Relaxed point defects in Co7InN2 (Fm-3m)

Each is one defect in a periodic cell, named by the atoms that it adds and removes. Nearby atoms may have rearranged, and its site needn't be the most stable one. Unless it was free, the lattice is the bulk crystal's, which may come from another functional.

One N vacancy (Co56In8N15, net moment 81.5 μB), relaxed in r2SCAN:
79
Lattice="-7.5316 0 7.5316 0 -7.5316 7.5316 15.0632 15.0632 -15.0632" pbc="T T T"
N 13.18 13.18 -13.18
Co 13.18 13.18 -11.299
N 13.18 9.415 -9.415
Co 13.18 11.296 -9.415
N 9.415 13.18 -9.415
Co 11.296 13.18 -9.415
Co 7.535 7.535 -7.528
Co 9.415 9.415 -7.544
Co 11.294 11.294 -7.528
N 5.649 5.649 -5.649
Co 9.415 7.519 -5.649
Co 7.519 9.415 -5.649
N 9.415 9.415 -5.649
In 3.767 3.767 -3.765
Co 5.649 5.649 -3.767
Co 9.407 5.637 -3.768
In 7.531 7.531 -3.765
Co 11.294 7.535 -3.769
Co 5.637 9.407 -3.768
Co 7.535 11.294 -3.769
N 1.883 1.883 -1.859
Co 3.764 1.89 -1.871
N 5.649 1.883 -1.883
Co 1.89 3.764 -1.871
Co 5.649 3.765 -1.883
Co 9.407 3.764 -1.895
N 1.883 5.649 -1.883
Co 3.765 5.649 -1.883
N 5.649 5.649 -1.883
Co 7.532 5.649 -1.883
Co 5.649 7.532 -1.883
Co 3.764 9.407 -1.895
In 3.756 0.009 0.009
Co 5.637 1.89 0.002
In 0.009 3.756 0.009
In 7.531 3.767 -0.001
Co 1.89 5.637 0.002
Co 5.649 5.649 0.001
In 3.767 7.531 -0.001
Co 0.06 0.06 0.06
Co 1.883 1.883 0.07
Co 3.706 3.706 0.06
Co 0.002 -1.871 1.876
N 1.883 -1.859 1.883
Co 3.764 -1.871 1.89
Co -1.871 0.002 1.876
Co 5.637 0.002 1.89
Co 1.883 0.07 1.883
N -1.859 1.883 1.883
Co 0.07 1.883 1.883
Co 3.696 1.883 1.883
N 5.624 1.883 1.883
Co 1.883 3.696 1.883
Co -1.871 3.764 1.89
Co 5.637 3.764 1.876
Co 0.002 5.637 1.89
N 1.883 5.624 1.883
Co 3.764 5.637 1.876
Co 3.706 0.06 3.706
Co 1.883 1.883 3.696
Co 0.06 3.706 3.706
Co 1.89 -1.871 3.764
In 0.009 0.009 3.756
Co -1.871 1.89 3.764
In 3.756 3.756 3.756
N -1.883 -1.883 5.649
Co 0.002 -1.883 5.649
Co -1.883 0.002 5.649
Co 1.89 0.002 5.637
Co 0.002 1.89 5.637
N 1.883 1.883 5.624
Co 0.002 -5.656 5.661
Co -5.656 0.002 5.661
Co -1.871 -5.656 7.534
Co -5.656 -1.871 7.534
Co -1.883 -1.883 7.533
Co -3.753 -5.649 9.415
Co -5.649 -3.753 9.415
Co -5.649 -5.649 11.31
